Relaxed structures from a DFT study of the gas-phase oxidative addition Ru(CO)4 + H2O → RuH(OH)(CO)4

They can include metastable forms and fragments. Learned potentials proposed many of the starting structures.

A free molecule (4 C, 2 H, 5 O and 1 Ru atoms, singlet), relaxed in ωB97X-D3(BJ):
12
pbc="F F F"
Ru 0.073 0.057 0.082
C 0.02 -0.376 -1.889
O -0.04 -0.636 -2.988
C 1.745 0.982 0.095
O 2.738 1.541 0.145
C -1.019 1.68 -0.028
O -1.708 2.578 -0.027
C 0.823 -1.66 0.657
O 1.182 -2.659 1.048
H -0.026 0.33 1.675
O -1.734 -0.924 0.162
H -2.053 -0.914 1.069

The reactants' complex (4 C, 2 H, 5 O and 1 Ru atoms, singlet), relaxed in ωB97X-D3(BJ):
12
pbc="F F F"
Ru -0.017 -0.245 0.09
C 0.644 -0.664 1.818
O 0.953 -1.081 2.843
C 1.604 -0.96 -0.737
O 2.553 -1.342 -1.234
C -1.084 -1.508 -0.84
O -1.711 -2.379 -1.251
C -1.603 0.555 0.868
O -2.527 1.057 1.311
O 0.588 1.852 -0.97
H 0.701 2.559 -0.323
H -0.1 2.156 -1.575
